Relaxed surfaces of Hf2CaN3 (Fddd)

Miller indices refer to the conventional cell with roughly a = 6.5 Å, b = 9.2 Å, c = 19.5 Å. A slab's termination, or an adsorbate's site, needn't be the most stable one. Unless it was free, the lattice is the bulk crystal's, which may come from another functional.

A (010) slab (12 Ca, 24 Hf and 36 N atoms), relaxed in r2SCAN:
72
Lattice="6.5597 0 0 -3.2798 9.7612 0 0 0 26.761" pbc="T T F"
Ca 1.629 3.234 7.436
Ca 1.651 6.527 7.436
N -0.118 1.528 7.548
N 3.398 8.233 7.548
N 3.357 1.536 7.676
Hf 4.923 3.261 7.749
N -0.181 4.87 7.678
N 3.461 4.891 7.678
Hf -1.643 6.5 7.749
N -0.077 8.225 7.676
Hf 4.928 0.03 7.785
Hf -1.648 9.732 7.785
N 4.841 3.318 9.804
N -1.561 6.443 9.804
N 1.763 0.002 9.898
Hf 3.246 1.673 9.934
Hf 0.055 4.869 9.916
Hf 3.224 4.893 9.916
Hf 0.034 8.088 9.934
N 1.517 9.759 9.898
Ca 0.01 1.647 9.961
N 1.704 3.331 9.953
N 1.576 6.43 9.953
Ca 3.27 8.115 9.961
N 3.202 1.548 12.134
N 0.078 8.213 12.134
Hf 4.919 0.016 12.235
Hf 1.638 3.245 12.235
Ca 4.918 3.261 12.227
N 0.136 4.883 12.226
N 3.144 4.878 12.226
Ca -1.638 6.5 12.227
Hf 1.642 6.516 12.235
Hf -1.639 9.745 12.235
N 0.074 1.554 12.327
N 3.205 8.207 12.327
N 1.565 3.327 14.434
N 1.714 6.435 14.434
N 5.056 0.003 14.535
Hf 0.002 1.636 14.526
Ca 3.282 1.619 14.534
Hf 0 4.897 14.526
Hf 3.28 4.864 14.526
Ca -0.002 8.142 14.534
Hf 3.278 8.126 14.526
N -1.776 9.759 14.535
N 4.997 3.332 14.627
N -1.717 6.429 14.627
Hf 1.584 0.012 16.845
N -0.064 1.549 16.808
Ca 1.63 3.234 16.8
Hf 4.954 3.208 16.827
Ca 1.65 6.527 16.8
Hf -1.674 6.554 16.827
N 3.344 8.212 16.808
Hf 1.695 9.749 16.845
N -0.123 4.879 16.863
N 3.403 4.883 16.863
N 3.358 1.563 16.957
N -0.079 8.198 16.957
Hf 3.277 1.62 19.012
Hf 0.008 4.91 18.976
Hf 3.272 4.851 18.976
Hf 0.003 8.141 19.012
N 1.821 0.01 19.083
N 4.843 3.345 19.085
N -1.563 6.416 19.085
N 1.459 9.751 19.083
N 1.758 3.353 19.213
N 1.522 6.408 19.213
Ca 0.011 1.647 19.325
Ca 3.269 8.114 19.325

A (103) slab (20 Ca, 40 Hf and 60 N atoms), relaxed in r2SCAN:
120
Lattice="9.2427 0 0 0 13.8599 0 0 0 24.48" pbc="T T F"
Ca 2.312 3.457 7.448
Ca 9.241 10.387 7.448
Ca 4.638 1.136 7.456
Ca 6.916 8.066 7.456
N 7.066 1.141 7.569
N 2.345 5.884 7.588
N 4.487 8.071 7.569
N 9.208 12.814 7.588
N 2.181 0.98 7.687
N 9.156 3.47 7.718
N 4.757 3.614 7.692
N 6.963 5.663 7.693
N 0.13 7.91 7.687
N 2.398 10.4 7.718
N 6.796 10.544 7.692
N 4.591 12.593 7.693
Hf 9.222 1.111 7.805
Hf 6.955 3.473 7.78
Hf 0.015 5.76 7.77
Hf 4.62 5.772 7.812
Hf 2.332 8.041 7.805
Hf 4.598 10.403 7.78
Hf 2.296 12.69 7.77
Hf 6.933 12.702 7.812
N 6.941 3.542 9.817
N 9.168 5.739 9.811
N 4.613 10.472 9.817
N 2.385 12.669 9.811
N 0.079 1.221 9.908
Hf 2.337 1.151 9.936
Hf 4.55 3.381 9.937
N 4.701 5.668 9.892
Hf 9.216 8.081 9.936
N 2.232 8.151 9.908
Hf 7.004 10.311 9.937
N 6.853 12.598 9.892
N 4.531 1.14 9.968
Ca 6.904 1.151 9.989
N 2.32 3.339 9.969
Hf 0.071 3.425 10
Ca 2.315 5.727 9.995
Hf 6.931 5.81 9.999
Ca 4.649 8.08 9.989
N 7.022 8.07 9.968
N 9.233 10.269 9.969
Hf 2.24 10.355 10
Hf 4.622 12.74 9.999
Ca 9.239 12.657 9.995
N 2.309 1.202 12.132
N 4.542 3.425 12.118
N 0.001 8.132 12.132
N 7.012 10.355 12.118
Hf 4.615 1.119 12.245
Hf 9.237 1.099 12.235
N 0.073 3.326 12.239
Ca 6.931 3.42 12.228
Hf 4.628 5.714 12.222
N 6.859 5.821 12.241
Hf 2.317 8.029 12.235
Hf 6.938 8.049 12.245
N 2.238 10.256 12.239
Ca 4.622 10.35 12.228
Hf 6.926 12.644 12.222
N 4.694 12.751 12.241
N 6.931 1.015 12.348
Hf 2.304 3.434 12.258
Ca 0.001 5.727 12.252
N 4.623 7.945 12.348
Hf 0.006 10.364 12.258
Ca 2.31 12.657 12.252
N 2.39 5.723 12.362
N 9.163 12.653 12.362
Ca 2.283 1.067 14.491
Hf 6.959 1.067 14.544
N 9.153 1.078 14.512
Hf 0.001 3.337 14.481
Ca 4.617 3.421 14.485
Hf 6.861 5.722 14.48
Hf 2.382 5.766 14.543
N 4.612 5.809 14.511
Ca 0.028 7.997 14.491
N 2.401 8.008 14.512
Hf 4.595 7.997 14.544
Hf 2.31 10.267 14.481
Ca 6.936 10.351 14.485
Hf 4.692 12.652 14.48
N 6.941 12.739 14.511
Hf 9.171 12.696 14.543
N 4.7 0.997 14.572
N 2.231 3.48 14.588
N 6.854 7.927 14.572
N 0.079 10.41 14.588
N 7.006 3.408 14.669
N 9.234 5.606 14.663
N 4.547 10.338 14.669
N 2.319 12.536 14.663
Hf 4.6 1.106 16.675
Hf 2.312 3.376 16.668
Hf 6.917 3.388 16.71
Hf 9.22 5.675 16.7
Hf 6.953 8.036 16.675
Hf 4.637 10.318 16.71
Hf 9.241 10.306 16.668
Hf 2.334 12.605 16.7
N 6.802 1.237 16.793
N 9.212 3.485 16.787
N 2.175 5.534 16.788
N 7.019 5.678 16.762
N 4.751 8.167 16.793
N 2.341 10.415 16.787
N 0.136 12.464 16.788
N 4.534 12.608 16.762
N 2.445 1.077 16.911
N 4.587 3.263 16.892
N 9.108 8.007 16.911
N 6.966 10.193 16.892
Ca 0.016 1.082 17.024
Ca 4.62 5.691 17.032
Ca 2.294 8.012 17.024
Ca 6.934 12.621 17.032

A (102) slab (16 Ca, 32 Hf and 48 N atoms), relaxed in r2SCAN:
96
Lattice="9.2427 0 0 4.6214 11.7605 0 0 0 25.6704" pbc="T T F"
Ca 4.659 1.236 7.413
N 7.154 0.938 7.496
Hf 9.242 1.039 7.727
N 2.185 1.058 7.703
N 4.686 10.837 8.084
N 9.242 10.721 8.175
Hf 6.991 10.787 8.256
Hf 11.489 10.8 8.274
Ca 4.623 8.511 8.383
N 7.036 8.58 8.641
N 11.413 8.662 8.593
Hf 9.237 8.563 8.732
Ca 11.551 6.278 8.814
N 9.118 6.314 8.967
N 4.753 6.222 9.098
Hf 6.938 6.375 9.209
N 6.96 4.25 9.402
N 2.316 4.044 9.512
Hf 4.676 4.16 9.532
Hf 9.192 4.207 9.571
Hf 2.328 1.938 9.713
Ca 6.93 1.886 9.734
N 9.331 1.905 9.7
N 4.535 1.815 9.862
N 7.041 11.207 10.237
N 11.467 11.183 10.328
Ca 4.628 11.258 10.416
Hf 9.254 11.364 10.399
N 9.243 9.081 10.706
N 4.614 8.924 10.887
Hf 11.628 8.937 10.853
Hf 6.867 9.007 10.923
Hf 4.59 6.776 11.288
N 11.643 6.774 11.331
N 6.853 6.852 11.256
Ca 9.271 6.781 11.365
N 4.542 4.45 11.566
N 9.31 4.401 11.667
Hf 2.3 4.528 11.702
Ca 6.933 4.488 11.771
N 2.295 2.296 11.938
Hf 4.614 2.226 12.089
Hf 9.234 2.213 12.11
N 6.939 2.138 12.209
N 4.695 0.043 12.568
Ca 6.926 11.733 12.585
Hf 11.552 11.713 12.557
N 13.785 11.745 12.705
N 11.633 9.424 12.965
N 6.858 9.365 13.103
Ca 9.249 9.436 13.085
Hf 4.622 9.456 13.114
N 4.614 7.27 13.462
Hf 6.939 7.182 13.581
Hf 11.562 7.196 13.56
N 9.259 7.113 13.732
Ca 4.62 4.92 13.899
Hf 9.254 4.881 13.969
N 2.244 5.008 14.003
N 7.011 4.958 14.104
Ca 2.282 2.628 14.305
N 9.153 2.634 14.34
N 4.701 2.557 14.414
Hf 6.964 2.632 14.383
Hf 4.686 0.402 14.747
N 6.94 0.484 14.784
Hf 9.168 0.471 14.818
N 2.31 0.327 14.965
Hf 6.921 9.805 15.271
Ca 11.547 9.911 15.254
N 4.708 9.986 15.343
N 9.134 9.962 15.434
N 7.018 7.594 15.808
Ca 4.623 7.523 15.936
Hf 9.226 7.47 15.957
N 11.465 7.503 15.971
Hf 2.361 5.202 16.1
Hf 6.877 5.248 16.139
N 9.238 5.364 16.159
N 4.594 5.158 16.268
Hf 4.615 3.033 16.461
N 6.8 3.187 16.572
N 2.436 3.094 16.703
Hf 2.316 0.845 16.938
Ca 9.245 3.131 16.856
N 4.517 0.828 17.029
N 9.383 0.746 17.078
Ca 6.93 0.898 17.287
Hf 4.685 10.369 17.396
Hf 9.184 10.382 17.415
N 6.933 10.448 17.496
N 11.489 10.333 17.587
Hf 11.554 8.369 17.944
N 9.369 8.351 17.968
N 4.399 8.471 18.175
Ca 6.894 8.172 18.257
